Tetragonal K3Au2Br5 from first principles

K3Au2Br5 was modelled from K3In2Br5 (I4/mmm; itself a constructed crystal) by replacing In by Au.

Method
We optimised the atoms and lattice with plane-wave r2SCAN in VASP, keeping the symmetry. We then ran G0W0@r2SCAN (VASP) on the result.

Computing times, on virtual CPUs of a shared Intel Xeon server
Method | k-points | One run
r2SCAN (VASP) | 6×6×6 | 3.1 min on 2 CPUs
rSCAN (VASP) | 6×6×6 | 7.8 min on 2 CPUs
MS0 (VASP) | 6×6×6 | 9.4 min on 1 CPU
HSEsol (VASP) | 3×3×3 | 2.4 min on 12 CPUs
HSE06 (VASP) | 4×4×4 | 11 min on 16 CPUs
G0W0@r2SCAN (VASP) | 2×2×2 | 7.5 min on 4 CPUs
evGW@r2SCAN (VASP) | 2×2×2 | 5.1 min on 16 CPUs
One run is the wall time to compute the 10-atom cell from scratch, at fixed geometry with those k-points, plus any analysis of its bands, orbitals and charges, which differs between methods. Semilocal runs correct the energies, forces and stresses of HSE06 (VASP) for a coarse k-mesh, and a single run's time leaves them out.

A machine-learned potential finds that this structure, once disturbed, distorts and gains at least 197 meV per atom. The G0W0@r2SCAN gap is rough, as its basis and k-mesh aren't fully converged. The formation energy's elemental references include the Br2 molecule.

Structure
The crystal is tetragonal (I4/mmm). Its primitive cell in JSON:
{"lattice_angstrom": [[0.0, -4.4811, 0.0], [0.0, 0.0, -4.4811], [15.0571, -2.2406, 2.2406]], "species": ["K", "K", "K", "Br", "Br", "Br", "Br", "Br", "Au", "Au"], "fractional": [[0.0, 0.0, 0.0], [0.2002, 0.7998, 0.5996], [0.7998, 0.2002, 0.4004], [0.5, 0.5, 0.0], [0.0993, 0.9007, 0.8014], [0.9007, 0.0993, 0.1986], [0.3124, 0.6876, 0.3753], [0.6876, 0.3124, 0.6247], [0.4069, 0.5931, 0.1862], [0.5931, 0.4069, 0.8138]]}

Properties
Property | Method and value
Band gap (eV) | r2SCAN gives 0.29, G0W0@r2SCAN gives 1.12
Formation energy (eV/atom) | r2SCAN gives −1.130
Volume per atom (Å³) | r2SCAN gives 30.24

evGW@r2SCAN tends to overestimate gaps. The self-consistent evGW@r2SCAN in the program VASP gives a band gap of 1.47 eV. PBEsol in the program VASP disagrees on the band gap, giving 0.00 eV.

Stability
At 0 K, the machine-learned potential MACE-MPA-0 finds a vibration that is very soft or unstable.